Relaxed structures: P63/mmc Nb4AlC3(0001) on P63/mmc Nb2GaC(0001)

1 cell of Nb4AlC3(0001) on 1 of Nb2GaC(0001), with [2-1-10] along [11-20]; the film is strained by −0.3% and −0.3% in the plane and +0.4% along its normal. The learned potential PET-MAD placed the film on the substrate, for up to three pairs of terminations. DFT then relaxed up to 6 Å on each side of the interface, with the rest of the substrate held and the rest of the film rigid, and the same atoms of each slab alone.

The interface (1 Al, 5 C, 2 Ga and 8 Nb atoms), relaxed in r2SCAN+rVV10:
16
Lattice="3.1261 0 0 -1.5631 2.7073 0 0 0 38.4" pbc="T T F"
Ga 0.003 1.801 7.345
Nb 1.561 0.902 9.447
C 1.56 2.707 10.671
Nb -0.003 1.805 11.897
Ga 1.563 0.902 14.059
Nb -0.002 1.804 16.231
C 1.563 2.705 17.468
Nb 1.568 0.897 18.681
Nb -0.003 1.804 21.179
C 1.56 2.706 22.369
Nb 1.566 0.897 23.676
C 0 1.801 25.016
Nb 1.56 2.706 26.347
C 1.56 0.9 27.649
Nb -0.003 1.804 28.828
Al -1.56 2.702 31.04

The slab of P63/mmc Nb2GaC(0001) alone (2 C, 2 Ga and 4 Nb atoms), relaxed in r2SCAN+rVV10:
8
Lattice="3.1261 0 0 -1.5631 2.7073 0 0 0 25.6" pbc="T T F"
Ga 0.003 1.801 7.171
Nb 1.561 0.902 9.272
C 1.56 2.707 10.497
Nb -0.003 1.805 11.722
Ga 1.563 0.902 13.884
Nb -0.003 1.806 16.062
C 3.124 0.001 17.305
Nb 1.564 0.901 18.444

The strained slab of P63/mmc Nb4AlC3(0001) alone (1 Al, 3 C and 4 Nb atoms), relaxed in r2SCAN+rVV10:
8
Lattice="3.1261 0 0 -1.5631 2.7073 0 0 0 23.04" pbc="T T F"
Nb 0.001 1.798 6.618
C 1.567 2.699 7.748
Nb 1.572 0.891 9.075
C 0.006 1.796 10.419
Nb -1.559 2.699 11.744
C 1.568 0.893 13.046
Nb 0.005 1.797 14.225
Al -1.551 2.695 16.437

The interface (1 Al, 5 C, 2 Ga and 8 Nb atoms), relaxed in r2SCAN+rVV10:
16
Lattice="3.1261 0 0 -1.5631 2.7073 0 0 0 38.4" pbc="T T F"
Ga 0.003 1.801 7.518
Nb 1.561 0.902 9.62
C 1.56 2.707 10.844
Nb -0.003 1.805 12.069
Ga 1.563 0.902 14.231
Nb -0.01 1.81 16.389
C 3.122 0.002 17.61
Nb 1.563 0.902 18.835
Al -0.006 1.808 21.052
Nb 1.56 0.903 23.289
C 1.563 2.707 24.495
Nb 0.009 1.799 25.786
C 1.566 0.9 27.12
Nb 0.003 0.001 28.419
C 0.002 1.804 29.798
Nb 1.566 0.902 30.909

The strained slab of P63/mmc Nb4AlC3(0001) alone (1 Al, 3 C and 4 Nb atoms), relaxed in r2SCAN+rVV10:
8
Lattice="3.1261 0 0 -1.5631 2.7073 0 0 0 23.04" pbc="T T F"
Al 0.003 1.802 6.584
Nb 1.559 0.903 8.815
C 1.561 2.707 10.023
Nb -0.001 1.804 11.316
C 1.563 0.901 12.649
Nb 0.001 0.001 13.949
C 0 1.804 15.327
Nb 1.564 0.902 16.438

The interface (1 Al, 5 C, 2 Ga and 8 Nb atoms), relaxed in r2SCAN+rVV10:
16
Lattice="3.1261 0 0 -1.5631 2.7073 0 0 0 38.4" pbc="T T F"
Nb 0.003 1.804 7.542
C -1.56 2.706 8.704
Nb 1.567 0.903 9.915
Ga 0 1.805 12.078
Nb 1.567 0.899 14.23
C 1.563 2.706 15.448
Nb -0.005 1.806 16.668
Ga 1.567 0.896 18.83
Nb 0.003 1.799 21.016
C 1.56 2.705 22.199
Nb 1.561 0.899 23.482
C -0.001 1.802 24.827
Nb 1.557 2.707 26.162
C 1.557 0.901 27.464
Nb -0.006 1.804 28.643
Al 1.564 2.703 30.855

The slab of P63/mmc Nb2GaC(0001) alone (2 C, 2 Ga and 4 Nb atoms), relaxed in r2SCAN+rVV10:
8
Lattice="3.1261 0 0 -1.5631 2.7073 0 0 0 25.6" pbc="T T F"
Nb 0.003 1.804 7.176
C -1.56 2.706 8.339
Nb 1.567 0.903 9.549
Ga 0 1.805 11.712
Nb 1.562 0.904 13.861
C 3.125 0.001 15.076
Nb 0.002 1.804 16.292
Ga 1.568 0.899 18.467
